Relaxed crystal structures

Sr3(SeO3)2Cl2 (C2), relaxed in r2SCAN:
{"group": "C2", "cell": {"a": 13.215, "b": 5.572, "c": 6.672, "beta": 96.32}, "sites": [["Sr", "2a", 0, 0, 0], ["Sr", "4c", 0.2134, 0.5419, 0.2142], ["Se", "4c", 0.0947, 0.5425, 0.7356], ["Cl", "4c", 0.1612, 0.0518, 0.3754], ["O", "4c", 0.027, 0.5889, 0.2261], ["O", "4c", 0.1314, 0.2994, 0.8838], ["O", "4c", 0.1514, 0.7669, 0.8867]]}

SrTeO3 (R3c), relaxed in r2SCAN:
{"group": "R3c", "cell": {"a": 6.4, "c": 14.141}, "sites": [["Sr", "6a", 0, 0, 0.23], ["Te", "6a", 0, 0, 0.9589], ["O", "18b", 0.4211, 0.0814, 0.2198]]}

SrOI2 (R3m), relaxed in r2SCAN:
{"group": "R3m", "cell": {"a": 4.324, "c": 24.023}, "sites": [["O", "3a", 0, 0, 0], ["I", "3a", 0, 0, 0.086], ["I", "3a", 0, 0, 0.2191], ["Sr", "3a", 0, 0, 0.6453]]}

SrOBr2 (R3m), relaxed in r2SCAN:
{"group": "R3m", "cell": {"a": 4.242, "c": 22.129}, "sites": [["O", "3a", 0, 0, 0], ["Br", "3a", 0, 0, 0.085], ["Br", "3a", 0, 0, 0.2209], ["Sr", "3a", 0, 0, 0.6402]]}

BaSrSb2O6 (R3), relaxed in r2SCAN:
{"group": "R3", "cell": {"a": 5.978, "c": 14.393}, "sites": [["Sb", "3a", 0, 0, 0], ["Sb", "3a", 0, 0, 0.5015], ["Ba", "3a", 0, 0, 0.2501], ["Sr", "3a", 0, 0, 0.7573], ["O", "9b", 0.0822, 0.3077, 0.0779], ["O", "9b", 0.8932, 0.6899, 0.9165]]}

SrGaAsO (R3m), relaxed in r2SCAN:
{"group": "R3m", "cell": {"a": 4.013, "c": 18.038}, "sites": [["Ga", "3a", 0, 0, 0], ["O", "3a", 0, 0, 0.1029], ["As", "3a", 0, 0, 0.6159], ["Sr", "3a", 0, 0, 0.811]]}

SrGaSbO (R3m), relaxed in r2SCAN:
{"group": "R3m", "cell": {"a": 4.217, "c": 18.492}, "sites": [["Ga", "3a", 0, 0, 0], ["O", "3a", 0, 0, 0.1006], ["Sb", "3a", 0, 0, 0.6097], ["Sr", "3a", 0, 0, 0.8009]]}

SrGaSbO (P3m1), relaxed in r2SCAN:
{"group": "P3m1", "cell": {"a": 4.212, "c": 6.156}, "sites": [["Ga", "1a", 0, 0, 0], ["O", "1a", 0, 0, 0.3033], ["Sb", "1b", "1/3", "2/3", 0.833], ["Sr", "1c", "2/3", "1/3", 0.4019]]}

SrZnOTe (R3m), relaxed in LDA:
{"group": "R3m", "cell": {"a": 4.1, "c": 18.053}, "sites": [["Zn", "3a", 0, 0, 0], ["O", "3a", 0, 0, 0.1035], ["Te", "3a", 0, 0, 0.6063], ["Sr", "3a", 0, 0, 0.8]]}

SrVSbO6 (P312), relaxed in r2SCAN:
{"group": "P312", "cell": {"a": 5.159, "c": 5.345}, "sites": [["Sr", "1a", 0, 0, 0], ["V", "1d", "1/3", "2/3", 0.5], ["Sb", "1f", "2/3", "1/3", 0.5], ["O", "6l", 0.0141, 0.393, 0.298]]}

SrTe2O6 (P3), relaxed in r2SCAN:
{"group": "P3", "cell": {"a": 5.504, "c": 5.08}, "sites": [["Sr", "1a", 0, 0, 0], ["Te", "1b", "1/3", "2/3", 0.4705], ["Te", "1c", "2/3", "1/3", 0.4798], ["O", "3d", 0.0714, 0.3483, 0.6568], ["O", "3d", 0.428, 0.4277, 0.2403]]}

SrHgOSe (R3m), relaxed in LDA:
{"group": "R3m", "cell": {"a": 4.085, "c": 21.135}, "sites": [["O", "3a", 0, 0, 0], ["Hg", "3a", 0, 0, 0.0944], ["Se", "3a", 0, 0, 0.2052], ["Sr", "3a", 0, 0, 0.6253]]}
